Relaxed structures from a DFT study of Sb on Ga's site at the intrinsic stacking fault on (111) in GaSb (F-43m)

They can include metastable forms and reference structures, such as a clean host or a free molecule. Learned potentials proposed many of the starting structures, and made any amorphous part.

A guest at one site (Ga95Sb97), relaxed in r2SCAN:
192
Lattice="13.009 -7.5107 0 0 15.0215 0 0 0 28.3559" pbc="T T T"
Sb 0.002 15.018 0.004
Sb 6.503 -3.754 2.639
Sb 10.838 -3.755 2.644
Sb 4.341 0.003 2.643
Sb 8.675 0 2.644
Sb 2.175 3.755 2.643
Sb 6.51 3.757 2.64
Sb 10.845 3.751 2.643
Sb 0.003 7.506 2.639
Sb 4.339 7.51 2.644
Sb 8.673 7.513 2.643
Sb 2.168 11.261 2.643
Sb 0.002 0.001 2.957
Ga 8.669 -5.005 3.53
Ga 6.509 -1.252 3.531
Ga 10.842 -1.25 3.53
Ga 4.344 2.506 3.53
Ga 8.675 2.502 3.53
Ga 2.172 6.26 3.531
Ga 6.505 6.259 3.53
Ga 0.002 10.007 3.53
Ga 4.34 10.013 3.53
Ga 2.216 -1.278 3.585
Ga 0.002 2.557 3.587
Ga 10.799 6.233 3.586
Sb 8.673 -5.007 6.183
Sb 2.195 -1.267 6.223
Sb 6.507 -1.255 6.186
Sb 10.845 -1.25 6.185
Sb 0.002 2.532 6.225
Sb 4.339 2.504 6.183
Sb 8.672 2.504 6.185
Sb 10.818 6.244 6.224
Sb 2.168 6.261 6.186
Sb 6.506 6.256 6.185
Sb 0.002 10.012 6.183
Sb 4.341 10.014 6.185
Ga 10.842 -6.258 7.067
Ga 4.358 -2.515 7.1
Ga 8.677 -2.502 7.065
Ga 6.508 1.249 7.065
Ga 2.172 1.252 7.067
Ga 10.841 1.252 7.065
Ga 0.002 5.029 7.1
Ga 4.337 5.009 7.065
Ga 8.656 4.996 7.1
Ga 2.173 8.763 7.065
Ga 6.506 8.76 7.065
Ga 0.003 12.516 7.067
Sb 10.841 -6.259 9.719
Sb 4.35 -2.511 9.743
Sb 8.675 -2.504 9.718
Sb 2.171 1.252 9.719
Sb 6.506 1.251 9.718
Sb 10.842 1.252 9.718
Sb 0.002 5.02 9.743
Sb 4.337 5.006 9.718
Sb 8.662 5 9.743
Sb 2.17 8.763 9.718
Sb 6.507 8.761 9.718
Sb 0.002 12.516 9.719
Ga 6.517 -3.762 10.618
Ga 10.842 -3.755 10.607
Ga 0.002 -0.001 10.603
Ga 4.34 0 10.606
Ga 8.675 0 10.604
Ga 6.496 3.749 10.619
Ga 2.172 3.756 10.606
Ga 10.843 3.754 10.606
Ga 0.002 7.523 10.618
Ga 4.338 7.51 10.604
Ga 8.673 7.511 10.606
Ga 2.171 11.264 10.607
Sb 6.511 -3.76 13.281
Sb 10.84 -3.758 13.273
Sb 0.001 -0.001 13.272
Sb 4.338 0.001 13.273
Sb 8.674 -0.001 13.273
Sb 2.172 3.753 13.272
Sb 6.5 3.751 13.282
Sb 10.844 3.753 13.273
Sb 0.001 7.516 13.281
Sb 4.337 7.51 13.273
Sb 8.674 7.512 13.273
Sb 2.167 11.264 13.273
Ga 10.842 -6.261 14.164
Ga 4.337 -2.505 14.154
Ga 8.676 -2.503 14.167
Ga 2.168 1.25 14.164
Ga 6.505 1.247 14.168
Ga 10.839 1.252 14.167
Ga 0.001 5.005 14.154
Ga 4.334 5.008 14.167
Ga 8.674 5.006 14.154
Ga 2.172 8.762 14.168
Ga 6.505 8.758 14.167
Ga 0.001 12.517 14.165
Sb 10.843 -6.26 16.831
Sb 4.335 -2.501 16.818
Sb 8.675 -2.503 16.833
Sb 2.171 1.251 16.831
Sb 6.508 1.251 16.833
Sb 10.842 1.251 16.833
Sb 0.003 5.001 16.818
Sb 4.339 5.008 16.833
Sb 8.68 5.01 16.818
Sb 2.172 8.762 16.833
Sb 6.506 8.761 16.832
Sb 0.002 12.518 16.831
Ga 6.5 -3.751 17.703
Ga 10.845 -3.755 17.713
Ga 0.003 0 17.718
Ga 4.339 -0.002 17.713
Ga 8.676 0 17.72
Ga 2.17 3.756 17.713
Ga 6.516 3.76 17.703
Ga 10.843 3.756 17.714
Ga 0.003 7.501 17.703
Ga 4.339 7.511 17.72
Ga 8.676 7.509 17.714
Ga 2.173 11.267 17.713
Sb 0.002 7.493 20.35
Sb 10.841 -3.756 20.363
Sb 6.492 -3.748 20.35
Sb 0.002 -0.001 20.371
Sb 4.339 0.001 20.363
Sb 8.675 -0.001 20.372
Sb 2.172 3.754 20.363
Sb 6.521 3.763 20.35
Sb 10.844 3.753 20.364
Sb 4.338 7.51 20.372
Sb 8.674 7.511 20.364
Sb 2.169 11.263 20.363
Ga 8.658 -4.998 21.221
Ga 2.173 -1.254 21.246
Ga 6.505 -1.251 21.249
Ga 10.843 -1.255 21.249
Ga 0.002 2.505 21.246
Ga 4.357 2.513 21.221
Ga 8.678 2.504 21.249
Ga 2.171 6.255 21.249
Ga 6.509 6.26 21.249
Ga 10.841 6.257 21.246
Ga 0.003 9.992 21.22
Ga 4.337 10.015 21.249
Sb 8.652 -4.995 23.869
Sb 2.178 -1.257 23.902
Sb 6.507 -1.252 23.905
Sb 10.841 -1.253 23.906
Sb 0.002 2.511 23.902
Sb 4.362 2.516 23.869
Sb 8.676 2.501 23.906
Sb 2.172 6.257 23.905
Sb 6.506 6.259 23.906
Sb 10.836 6.253 23.903
Sb 0.003 9.985 23.868
Sb 4.338 10.012 23.906
Ga 10.818 -6.245 24.724
Ga 2.197 1.266 24.722
Ga 0.003 12.485 24.722
Ga 4.345 -2.508 24.793
Ga 8.675 -2.504 24.791
Ga 6.508 1.251 24.792
Ga 10.844 1.25 24.792
Ga 0.003 5.013 24.792
Ga 4.34 5.006 24.792
Ga 8.669 5.003 24.792
Ga 2.171 8.761 24.791
Ga 6.507 8.762 24.792
Sb 10.628 -6.133 27.349
Sb 2.386 1.376 27.348
Sb 0.004 12.263 27.347
Sb 4.341 -2.506 27.449
Sb 8.654 -2.485 27.448
Sb 10.836 1.223 27.449
Sb 6.534 1.258 27.448
Sb 0.003 5.009 27.448
Sb 4.359 5.025 27.449
Sb 8.673 5.005 27.448
Sb 2.178 8.733 27.448
Sb 6.48 8.769 27.449
Ga 6.508 -3.757 28.34
Ga 10.821 -3.699 28.345
Ga 4.398 -0.008 28.344
Ga 8.674 -0.002 28.342
Ga 10.807 3.707 28.344
Ga 2.193 3.809 28.345
Ga 6.506 3.754 28.341
Ga 0.003 7.512 28.34
Ga 4.338 7.508 28.342
Ga 8.617 7.502 28.344
Ga 2.208 11.216 28.344
